Relaxed structures from a DFT study of PCl3 adsorbed on Ir(111), with a quarter layer of O in fcc hollows (2×2)

They can include metastable forms and reference structures, such as a clean host or a free molecule. Learned potentials proposed many of the starting structures, and made any amorphous part.

A slab (Cl3Ir64O4P), relaxed in r2SCAN+rVV10 with the first 32 atoms held:
72
Lattice="10.8437 0 0 -5.4218 9.3909 0 0 0 29" pbc="T T F"
Ir 0 1.565 5
Ir 2.711 1.565 5
Ir 5.422 1.565 5
Ir 8.133 1.565 5
Ir -1.355 3.913 5
Ir 1.355 3.913 5
Ir 4.066 3.913 5
Ir 6.777 3.913 5
Ir -2.711 6.261 5
Ir 0 6.261 5
Ir 2.711 6.261 5
Ir 5.422 6.261 5
Ir -4.066 8.608 5
Ir -1.355 8.608 5
Ir 1.355 8.608 5
Ir 4.066 8.608 5
Ir 1.355 0.783 7.213
Ir 4.066 0.783 7.213
Ir 6.777 0.783 7.213
Ir 9.488 0.783 7.213
Ir 0 3.13 7.213
Ir 2.711 3.13 7.213
Ir 5.422 3.13 7.213
Ir 8.133 3.13 7.213
Ir -1.355 5.478 7.213
Ir 1.355 5.478 7.213
Ir 4.066 5.478 7.213
Ir 6.777 5.478 7.213
Ir -2.711 7.826 7.213
Ir 0 7.826 7.213
Ir 2.711 7.826 7.213
Ir 5.422 7.826 7.213
Ir 0.004 0.004 9.374
Ir 2.708 0.004 9.372
Ir 1.357 2.35 9.416
Ir 6.786 2.346 9.39
Ir -1.346 2.36 9.408
Ir 4.064 2.351 9.389
Ir -2.695 4.687 9.397
Ir 0.001 4.676 9.427
Ir 2.723 4.688 9.407
Ir 5.42 4.689 9.396
Ir -4.068 7.046 9.37
Ir -1.357 7.039 9.398
Ir 1.365 7.034 9.391
Ir 4.062 7.037 9.422
Ir 0.005 9.389 9.369
Ir 2.715 9.389 9.376
Ir -0.039 6.299 11.535
Ir 2.656 1.547 11.614
Ir 0.051 1.559 11.621
Ir 5.488 1.571 11.618
Ir 8.075 1.572 11.62
Ir 6.772 3.846 11.609
Ir -1.343 3.921 11.635
Ir 4.088 3.899 11.594
Ir -2.686 6.313 11.619
Ir 2.709 6.317 11.588
Ir 5.395 6.31 11.612
Ir -4.066 8.605 11.56
Ir -1.362 8.56 11.623
Ir 1.348 8.59 11.551
Ir 4.077 8.575 11.625
Ir 1.366 3.904 11.711
O 4.089 0.784 12.85
O 6.762 5.467 12.838
O 9.471 0.786 12.861
P 2.02 4.623 13.717
O 2.369 6.114 13.715
Cl -1.593 3.892 13.92
Cl 4.005 3.776 14.04
Cl 1.264 4.209 15.53

A slab (Cl3Ir64O4P), relaxed in rev-vdW-DF2 with the first 32 atoms held:
72
Lattice="10.9141 0 0 -5.4571 9.4519 0 0 0 29.1885" pbc="T T F"
Ir 0 1.575 5.033
Ir 2.729 1.575 5.033
Ir 5.457 1.575 5.033
Ir 8.186 1.575 5.033
Ir -1.364 3.938 5.033
Ir 1.364 3.938 5.033
Ir 4.092 3.938 5.033
Ir 6.821 3.938 5.033
Ir -2.729 6.302 5.033
Ir 0 6.302 5.033
Ir 2.729 6.302 5.033
Ir 5.457 6.302 5.033
Ir -4.092 8.664 5.033
Ir -1.364 8.664 5.033
Ir 1.364 8.664 5.033
Ir 4.092 8.664 5.033
Ir 1.364 0.788 7.26
Ir 4.092 0.788 7.26
Ir 6.821 0.788 7.26
Ir 9.55 0.788 7.26
Ir 0 3.15 7.26
Ir 2.729 3.15 7.26
Ir 5.457 3.15 7.26
Ir 8.186 3.15 7.26
Ir -1.364 5.514 7.26
Ir 1.364 5.514 7.26
Ir 4.092 5.514 7.26
Ir 6.821 5.514 7.26
Ir -2.729 7.877 7.26
Ir 0 7.877 7.26
Ir 2.729 7.877 7.26
Ir 5.457 7.877 7.26
Ir -1.363 2.364 9.442
Ir 4.1 2.362 9.445
Ir -2.721 4.722 9.438
Ir 0 4.725 9.443
Ir 2.735 4.726 9.441
Ir 5.458 4.724 9.441
Ir -4.09 7.09 9.441
Ir -5.454 9.446 9.441
Ir -2.724 9.446 9.444
Ir 1.368 2.361 9.459
Ir 6.826 2.356 9.462
Ir -1.356 7.089 9.462
Ir 1.367 7.099 9.459
Ir 4.091 7.091 9.462
Ir 0.012 9.445 9.454
Ir 2.721 9.444 9.459
Ir -1.362 3.937 11.633
Ir 4.097 3.938 11.63
Ir -4.09 8.662 11.63
Ir 0.06 1.608 11.703
Ir 2.666 1.611 11.706
Ir 5.507 1.62 11.695
Ir 8.141 1.614 11.69
Ir 1.366 3.87 11.704
Ir 6.824 3.889 11.7
Ir -2.686 6.324 11.699
Ir -0.056 6.32 11.689
Ir 2.785 6.319 11.693
Ir 5.414 6.327 11.703
Ir -1.378 8.6 11.695
Ir 4.106 8.607 11.693
Ir 1.365 8.663 11.874
O 4.078 0.797 12.916
O 9.568 0.8 12.923
O 1.364 5.492 12.923
O 6.824 5.512 12.942
P 1.363 8.664 14.08
Cl 6.82 1.031 15.037
Cl -0.213 7.754 15.034
Cl 2.938 7.756 15.038

A slab (Cl3Ir64O4P), relaxed in vdW-DF2 with the first 32 atoms held:
72
Lattice="11.2731 0 0 -5.6365 9.7628 0 0 0 30.1484" pbc="T T F"
Ir 0 1.627 5.198
Ir 2.818 1.627 5.198
Ir 5.637 1.627 5.198
Ir 8.455 1.627 5.198
Ir -1.409 4.068 5.198
Ir 1.409 4.068 5.198
Ir 4.227 4.068 5.198
Ir 7.045 4.068 5.198
Ir -2.818 6.509 5.198
Ir 0 6.509 5.198
Ir 2.818 6.509 5.198
Ir 5.637 6.509 5.198
Ir -4.227 8.949 5.198
Ir -1.409 8.949 5.198
Ir 1.409 8.949 5.198
Ir 4.227 8.949 5.198
Ir 1.409 0.814 7.499
Ir 4.227 0.814 7.499
Ir 7.045 0.814 7.499
Ir 9.864 0.814 7.499
Ir 0 3.254 7.499
Ir 2.818 3.254 7.499
Ir 5.637 3.254 7.499
Ir 8.455 3.254 7.499
Ir -1.409 5.695 7.499
Ir 1.409 5.695 7.499
Ir 4.227 5.695 7.499
Ir 7.045 5.695 7.499
Ir -2.818 8.136 7.499
Ir 0 8.136 7.499
Ir 2.818 8.136 7.499
Ir 5.637 8.136 7.499
Ir -1.409 2.44 9.742
Ir 4.234 2.439 9.746
Ir -2.809 4.876 9.734
Ir 0.001 4.883 9.743
Ir 2.826 4.881 9.74
Ir 5.637 4.88 9.74
Ir -4.226 7.323 9.74
Ir -5.633 9.755 9.74
Ir -2.813 9.759 9.745
Ir 1.41 2.44 9.765
Ir 7.047 2.432 9.76
Ir -1.401 7.325 9.76
Ir 1.412 7.334 9.765
Ir 4.221 7.327 9.761
Ir 0.014 9.754 9.755
Ir 2.809 9.754 9.765
Ir -1.405 4.066 12.003
Ir 4.233 4.066 11.997
Ir -4.222 8.946 11.997
Ir 0.1 1.683 12.105
Ir 2.71 1.689 12.106
Ir 5.731 1.696 12.093
Ir 8.366 1.693 12.087
Ir 1.411 3.953 12.106
Ir 7.051 3.976 12.104
Ir -2.737 6.551 12.102
Ir -0.101 6.552 12.086
Ir 2.919 6.55 12.094
Ir 5.551 6.558 12.108
Ir -1.423 8.834 12.093
Ir 4.241 8.842 12.094
Ir 1.411 8.947 12.336
O 4.213 0.822 13.22
O 9.88 0.824 13.233
O 1.409 5.676 13.233
O 7.045 5.695 13.265
P 1.399 8.954 14.585
Cl 7.033 1.049 15.566
Cl -0.212 8.027 15.562
Cl 3.003 8.029 15.571

A slab (Cl3Ir64O4P), relaxed in rev-vdW-DF2 with the first 32 atoms held:
72
Lattice="10.9141 0 0 -5.4571 9.4519 0 0 0 29.1885" pbc="T T F"
Ir 0 1.575 5.033
Ir 2.729 1.575 5.033
Ir 5.457 1.575 5.033
Ir 8.186 1.575 5.033
Ir -1.364 3.938 5.033
Ir 1.364 3.938 5.033
Ir 4.092 3.938 5.033
Ir 6.821 3.938 5.033
Ir -2.729 6.302 5.033
Ir 0 6.302 5.033
Ir 2.729 6.302 5.033
Ir 5.457 6.302 5.033
Ir -4.092 8.664 5.033
Ir -1.364 8.664 5.033
Ir 1.364 8.664 5.033
Ir 4.092 8.664 5.033
Ir 1.364 0.788 7.26
Ir 4.092 0.788 7.26
Ir 6.821 0.788 7.26
Ir 9.55 0.788 7.26
Ir 0 3.15 7.26
Ir 2.729 3.15 7.26
Ir 5.457 3.15 7.26
Ir 8.186 3.15 7.26
Ir -1.364 5.514 7.26
Ir 1.364 5.514 7.26
Ir 4.092 5.514 7.26
Ir 6.821 5.514 7.26
Ir -2.729 7.877 7.26
Ir 0 7.877 7.26
Ir 2.729 7.877 7.26
Ir 5.457 7.877 7.26
Ir 0.001 0.005 9.437
Ir 2.725 0.005 9.434
Ir 5.46 -0.001 9.431
Ir 8.189 0 9.438
Ir 4.09 2.368 9.45
Ir 6.818 7.092 9.432
Ir -1.357 2.377 9.469
Ir 1.365 2.367 9.482
Ir 6.829 2.362 9.455
Ir -2.713 4.719 9.458
Ir 0 4.709 9.489
Ir 2.739 4.721 9.468
Ir 5.454 4.721 9.455
Ir -1.369 7.088 9.46
Ir 1.374 7.08 9.451
Ir 4.088 7.084 9.487
Ir -0.037 6.343 11.61
Ir 1.356 8.647 11.625
Ir -4.094 8.663 11.634
Ir 0.047 1.568 11.692
Ir 2.679 1.555 11.685
Ir 5.518 1.58 11.689
Ir 8.131 1.581 11.692
Ir -1.352 3.949 11.71
Ir 4.114 3.926 11.667
Ir 6.814 3.879 11.68
Ir 5.436 6.349 11.684
Ir -2.708 6.353 11.69
Ir 2.725 6.36 11.665
Ir -1.372 8.621 11.695
Ir 4.103 8.635 11.698
Ir 1.374 3.929 11.771
O 4.116 0.789 12.942
O 6.807 5.503 12.931
O 9.532 0.791 12.952
P 2.024 4.648 13.804
O 2.38 6.151 13.808
Cl -1.587 3.932 14.006
Cl 4.041 3.794 14.121
Cl 1.278 4.222 15.642

A slab (Cl3Ir64O4P), relaxed in vdW-DF2 with the first 32 atoms held:
72
Lattice="11.2731 0 0 -5.6365 9.7628 0 0 0 30.1484" pbc="T T F"
Ir 0 1.627 5.198
Ir 2.818 1.627 5.198
Ir 5.637 1.627 5.198
Ir 8.455 1.627 5.198
Ir -1.409 4.068 5.198
Ir 1.409 4.068 5.198
Ir 4.227 4.068 5.198
Ir 7.045 4.068 5.198
Ir -2.818 6.509 5.198
Ir 0 6.509 5.198
Ir 2.818 6.509 5.198
Ir 5.637 6.509 5.198
Ir -4.227 8.949 5.198
Ir -1.409 8.949 5.198
Ir 1.409 8.949 5.198
Ir 4.227 8.949 5.198
Ir 1.409 0.814 7.499
Ir 4.227 0.814 7.499
Ir 7.045 0.814 7.499
Ir 9.864 0.814 7.499
Ir 0 3.254 7.499
Ir 2.818 3.254 7.499
Ir 5.637 3.254 7.499
Ir 8.455 3.254 7.499
Ir -1.409 5.695 7.499
Ir 1.409 5.695 7.499
Ir 4.227 5.695 7.499
Ir 7.045 5.695 7.499
Ir -2.818 8.136 7.499
Ir 0 8.136 7.499
Ir 2.818 8.136 7.499
Ir 5.637 8.136 7.499
Ir 0.003 0.007 9.738
Ir 2.81 0.011 9.736
Ir 5.64 -0.001 9.727
Ir 8.459 0.002 9.736
Ir 1.415 7.311 9.744
Ir 7.038 7.323 9.738
Ir 4.222 2.445 9.753
Ir 7.052 2.44 9.757
Ir -1.4 2.456 9.777
Ir 1.405 2.452 9.798
Ir -2.803 4.872 9.765
Ir -0.002 4.857 9.801
Ir 2.833 4.869 9.766
Ir 5.636 4.876 9.763
Ir -1.422 7.324 9.755
Ir 4.214 7.318 9.8
Ir 4.254 4.052 12.031
Ir -0.042 6.559 11.975
Ir 2.814 6.575 12.042
Ir -4.226 8.945 12.006
Ir 1.398 8.922 11.996
Ir 0.09 1.642 12.102
Ir 2.719 1.625 12.088
Ir 5.734 1.639 12.094
Ir 8.361 1.641 12.093
Ir 7.041 3.928 12.083
Ir -1.392 4.084 12.102
Ir -2.736 6.598 12.091
Ir 5.54 6.601 12.091
Ir -1.408 8.864 12.101
Ir 4.232 8.879 12.108
Ir 1.43 4.06 12.196
O 7.026 5.678 13.187
O 4.246 0.818 13.27
O 9.842 0.822 13.284
P 2.056 4.812 14.298
O 2.405 6.317 14.279
Cl -1.653 4.076 14.466
Cl 4.148 3.924 14.622
Cl 1.293 4.371 16.166
